Relaxed structures: In0.125Ga0.875As/In0.5625Al0.25Ga0.1875As0.1875P0.8125 on GaAs(001)

Each layer is strained to the substrate's lattice, and an alloy is one quasirandom cell.

Bulk In0.5625Al0.25Ga0.1875As0.1875P0.8125, strained in its (001) plane (4 Al, 3 As, 3 Ga, 9 In and 13 P atoms), relaxed in r2SCAN+rVV10:
32
Lattice="7.9917 0 0 0 7.9917 0 0 0 11.6085" pbc="T T T"
In 4.065 4.021 0.75
In 4.061 7.959 0.741
Al 7.934 4.061 0.797
In 7.937 7.924 0.788
P 1.909 4.036 2.085
P 2.018 7.975 2.202
P 6.095 4.01 2.296
P 5.982 7.975 2.407
In 1.993 2.043 3.648
Al 5.981 2.031 3.646
In 1.971 5.968 3.693
Ga 6.015 5.955 3.689
P 4.097 5.876 5.047
P 4.104 2.12 5.07
P 7.886 5.98 5.15
As 7.869 2.004 5.184
Al 4.05 4.022 6.491
Al 7.95 4.055 6.542
Ga 7.895 7.923 6.507
In 4.086 7.972 6.453
P 2.015 4.023 7.748
P 5.988 4.105 7.891
As 1.906 7.975 7.863
P 6.086 7.877 8.003
In 5.996 2.026 9.34
In 1.994 2.076 9.371
In 1.97 5.923 9.431
Ga 6.018 5.953 9.387
P 4.115 5.985 10.774
P 4.013 1.999 10.865
P 7.868 5.876 10.887
As 7.969 2.108 10.991

A superlattice of the two layers (6 Al, 28 As, 24 Ga, 18 In and 20 P atoms), relaxed in r2SCAN:
96
Lattice="7.9917 0 0 0 7.9917 0 0 0 34.6822" pbc="T T T"
Ga 4.019 4.01 0.728
Ga 4.017 7.983 0.7
Ga 7.986 4.063 0.76
In 0.006 7.943 0.756
As 2.116 0.005 2.242
As 2.014 4.012 2.17
As 5.994 4.099 2.152
As 5.895 7.902 2.219
Ga 2.025 2.023 3.631
Ga 2.035 5.987 3.637
In 5.991 2.022 3.667
Ga 5.97 5.984 3.677
As 0.11 2 5.14
As 0.016 5.998 5.055
As 3.992 5.984 5.103
As 3.905 2.01 5.164
Ga 0.028 4.016 6.516
Ga 3.981 4.009 6.524
Ga 0.026 7.977 6.516
Ga 3.979 7.981 6.527
As 5.998 0.003 7.922
As 2.017 4.011 7.936
As 5.985 3.997 7.904
As 2.001 7.982 7.954
Ga 2.016 2.011 9.341
Ga 5.977 2.011 9.338
Ga 2.016 5.985 9.34
Ga 5.974 5.984 9.334
As 0.003 2.084 10.704
As 0.011 5.911 10.683
As 3.992 1.987 10.8
As 3.979 6.004 10.78
Ga 0.025 4.011 12.181
Ga 3.975 4.008 12.194
In 0.026 7.981 12.206
Ga 3.968 7.977 12.241
As 6.001 4.076 13.542
As 1.994 3.993 13.656
As 5.915 7.898 13.671
As 2.068 0.004 13.785
In 5.999 2.031 15.112
Ga 5.996 5.946 15.09
Ga 1.992 5.957 15.139
Ga 1.997 2.034 15.154
As 4.017 5.957 16.493
As 3.921 2.01 16.609
As 7.966 5.897 16.551
As 0.073 2.088 16.65
Al 7.973 4.014 18.123
In 7.965 7.964 18.144
In 4.019 4.022 18.193
In 4.031 7.944 18.151
P 1.874 4.02 19.504
P 6.119 3.996 19.627
P 2.002 7.975 19.614
P 5.997 7.975 19.753
Al 5.986 2.028 20.998
Ga 6.033 5.947 21.031
In 1.986 2.034 21.055
In 1.952 5.964 21.083
P 4.116 2.12 22.432
P 4.107 5.87 22.39
P 7.872 5.977 22.523
As 7.852 2.003 22.557
Al 4.053 4.023 23.843
In 4.086 7.964 23.804
Al 7.943 4.052 23.904
Ga 7.884 7.922 23.867
P 2.012 4.021 25.097
P 5.984 4.106 25.244
As 1.899 7.973 25.21
P 6.082 7.874 25.356
In 5.996 2.025 26.679
In 1.978 2.074 26.718
Ga 6.019 5.953 26.731
In 1.959 5.921 26.778
P 4.113 5.995 28.098
P 4.01 1.989 28.186
P 7.857 5.871 28.242
As 7.954 2.118 28.346
In 4.067 4.02 29.648
In 7.922 7.927 29.737
In 4.067 7.96 29.678
Al 7.909 4.065 29.775
P 1.933 4.037 30.989
P 2.02 7.972 31.118
P 6.035 4.013 31.257
P 5.972 7.976 31.364
In 2.043 2.049 32.54
Al 5.945 2.029 32.606
In 2.019 5.959 32.593
Ga 5.973 5.961 32.657
As 7.91 2.104 34.017
P 7.921 5.9 33.99
P 4.079 2.019 34.074
P 4.066 5.98 34.072
